Relaxed structures: Fm-3m TiN(100) on C2/m MgV2O6(201)

7 cells of TiN(100) on 2 of MgV2O6(201), with [013] along [010]; the film is strained by +4.7% and +0.2% in the plane and −0.7% along its normal. The learned potential PET-MAD placed the film on the substrate, for up to three pairs of terminations. DFT then relaxed up to 6 Å on each side of the interface, with the rest of the substrate held and the rest of the film rigid, and the same atoms of each slab alone.

The slab of C2/m MgV2O6(201) alone (14 Mg, 84 O and 28 V atoms), relaxed in r2SCAN+rVV10:
126
Lattice="-6.9376 0 0 1.7344 -9.4833 0 0 0 34.56" pbc="T T F"
O -5.203 -4.188 6.6
O -1.734 -4.188 6.6
O -5.201 -8.967 7.837
O -1.732 -8.967 7.837
V -5.204 -3.77 8.113
V -1.735 -3.77 8.113
O -5.202 -1.514 8.071
O -1.733 -1.514 8.071
O -3.468 -3.127 8.392
O 0.001 -3.127 8.392
V -3.469 -1.025 8.475
V -0.001 -1.025 8.475
Mg -5.203 -7.227 8.8
Mg -1.734 -7.227 8.8
O -5.204 -5.271 8.984
O -1.735 -5.271 8.984
O -3.468 -7.585 9.717
O 0.001 -7.585 9.717
O -3.468 -0.786 10.136
O 0.001 -0.786 10.136
O -5.204 -3.103 10.737
O -1.735 -3.103 10.737
O -3.469 -5.174 11.197
O -0.001 -5.174 11.197
V -3.469 -7.285 11.392
V 0 -7.285 11.392
V -5.204 -4.594 11.411
V -1.735 -4.594 11.411
Mg -5.204 -1.214 11.36
Mg -1.735 -1.214 11.36
O -5.203 -6.793 11.555
O -1.734 -6.793 11.555
O -3.47 -8.796 12.084
O -0.001 -8.796 12.084
O -3.469 -1.668 12.602
O 0 -1.668 12.602
O -5.203 -4.338 13.076
O -1.734 -4.338 13.076
O -3.469 -6.677 13.646
O 0 -6.677 13.646
O -5.203 -8.726 14.146
O -1.734 -8.726 14.146
Mg -3.469 -4.777 14.32
Mg 0 -4.777 14.32
V -3.469 -1.372 14.253
V 0 -1.372 14.253
V -3.469 -8.182 14.387
V 0 -8.182 14.387
O -5.203 -0.828 14.494
O -1.734 -0.828 14.494
O -3.469 -2.877 14.993
O 0 -2.877 14.993
O -5.203 -5.216 15.564
O -1.734 -5.216 15.564
O -3.469 -7.886 16.038
O 0 -7.886 16.038
O -3.469 -0.741 16.608
O 0 -0.741 16.608
O -5.203 -2.791 17.108
O -1.734 -2.791 17.108
V -5.203 -4.919 17.214
V -1.734 -4.919 17.214
Mg -5.203 -8.325 17.281
Mg -1.734 -8.325 17.281
V -3.469 -2.247 17.349
V 0 -2.247 17.349
O -3.469 -4.375 17.455
O 0 -4.375 17.455
O -5.203 -6.424 17.955
O -1.734 -6.424 17.955
O -3.469 -8.763 18.525
O 0 -8.763 18.525
O -3.469 -1.95 18.999
O 0 -1.95 18.999
O -5.203 -4.289 19.57
O -1.734 -4.289 19.57
O -3.469 -6.338 20.069
O 0 -6.338 20.069
V -3.469 -8.466 20.176
V 0 -8.466 20.176
Mg -5.203 -2.389 20.243
Mg -1.734 -2.389 20.243
V -5.203 -5.794 20.31
V -1.734 -5.794 20.31
O -5.203 -7.923 20.417
O -1.734 -7.923 20.417
O -5.203 -0.489 20.917
O -1.734 -0.489 20.917
O -3.469 -2.827 21.487
O 0 -2.827 21.487
O -5.203 -5.513 21.948
O -1.734 -5.513 21.948
O -3.469 -7.858 22.477
O 0 -7.858 22.477
O -3.469 -0.386 23.006
O 0 -0.386 23.005
V -3.469 -9.371 23.169
V 0 -9.37 23.169
Mg -3.469 -5.968 23.213
Mg -0.001 -5.968 23.213
V -3.469 -2.585 23.155
V 0 -2.585 23.155
O -5.203 -2.003 23.361
O -1.734 -2.004 23.361
O -3.469 -4.08 23.829
O 0 -4.08 23.829
O -5.204 -6.394 24.421
O -1.735 -6.394 24.421
O -3.469 -9.08 24.848
O 0 -9.08 24.848
O -3.47 -1.907 25.563
O 0 -1.907 25.564
Mg -5.203 -9.436 25.777
Mg -1.735 -9.437 25.776
V -5.204 -6.146 26.083
V -1.735 -6.146 26.082
O -5.204 -4.048 26.138
O -1.735 -4.047 26.137
V -3.469 -3.413 26.438
V -0.001 -3.413 26.438
O -3.469 -5.645 26.486
O 0 -5.645 26.486
O -5.203 -7.684 26.727
O -1.735 -7.684 26.727
O -3.469 -2.991 27.952
O -0.001 -2.99 27.952

The strained slab of Fm-3m TiN(100) alone (42 N and 42 Ti atoms), relaxed in r2SCAN+rVV10:
84
Lattice="-6.9376 0 0 1.7344 -9.4833 0 0 0 24" pbc="T T F"
N 0.818 -9.118 6.739
N -3.394 -7.763 6.739
N -0.669 -6.408 6.739
N -4.881 -5.053 6.739
N -2.156 -3.698 6.739
N -6.368 -2.344 6.739
N -3.642 -0.989 6.739
Ti -1.288 -8.44 6.894
Ti -5.5 -7.086 6.894
Ti -2.775 -5.731 6.894
Ti -0.049 -4.376 6.894
Ti -4.261 -3.021 6.894
Ti -1.536 -1.667 6.894
Ti -5.748 -0.312 6.894
Ti 0.818 -9.117 8.886
N -1.288 -8.44 8.852
Ti -3.394 -7.762 8.886
N -5.5 -7.085 8.852
Ti -0.669 -6.408 8.886
N -2.775 -5.731 8.852
Ti -4.881 -5.053 8.886
N -0.049 -4.376 8.852
Ti -2.156 -3.698 8.886
N -4.262 -3.021 8.852
Ti -6.368 -2.344 8.886
N -1.536 -1.666 8.852
Ti -3.642 -0.989 8.886
N -5.748 -0.312 8.852
Ti -1.289 -8.44 10.938
Ti -5.501 -7.085 10.938
Ti -2.775 -5.73 10.938
Ti -0.05 -4.376 10.938
Ti -4.262 -3.021 10.938
Ti -1.536 -1.666 10.938
Ti -5.748 -0.311 10.938
N 0.818 -9.117 10.979
N -3.395 -7.762 10.979
N -0.669 -6.408 10.979
N -4.881 -5.053 10.979
N -2.156 -3.698 10.979
N -6.368 -2.344 10.979
N -3.642 -0.989 10.979
N -1.286 -8.44 13.034
N -5.498 -7.085 13.034
N -2.773 -5.73 13.034
N -0.047 -4.376 13.034
N -4.26 -3.021 13.034
N -1.534 -1.666 13.034
N -5.746 -0.311 13.034
Ti 0.816 -9.117 13.059
Ti -3.396 -7.762 13.059
Ti -0.671 -6.407 13.059
Ti -4.883 -5.052 13.059
Ti -2.157 -3.698 13.059
Ti -6.369 -2.343 13.059
Ti -3.644 -0.988 13.059
N 0.819 -9.119 15.146
Ti -1.287 -8.443 15.125
N -3.393 -7.764 15.146
Ti -5.499 -7.088 15.125
N -0.667 -6.409 15.146
Ti -2.774 -5.733 15.125
N -4.88 -5.055 15.146
Ti -0.048 -4.378 15.125
N -2.154 -3.7 15.146
Ti -4.26 -3.023 15.125
N -6.366 -2.345 15.146
Ti -1.535 -1.669 15.125
N -3.641 -0.99 15.146
Ti -5.747 -0.314 15.125
Ti 0.821 -9.12 17.104
Ti -3.391 -7.765 17.104
Ti -0.666 -6.41 17.104
Ti -4.878 -5.056 17.104
Ti -2.152 -3.701 17.104
Ti -6.365 -2.346 17.104
Ti -3.639 -0.991 17.104
N -1.284 -8.441 17.264
N -5.497 -7.086 17.264
N -2.771 -5.731 17.264
N -0.045 -4.376 17.264
N -4.258 -3.022 17.264
N -1.532 -1.667 17.264
N -5.744 -0.312 17.264
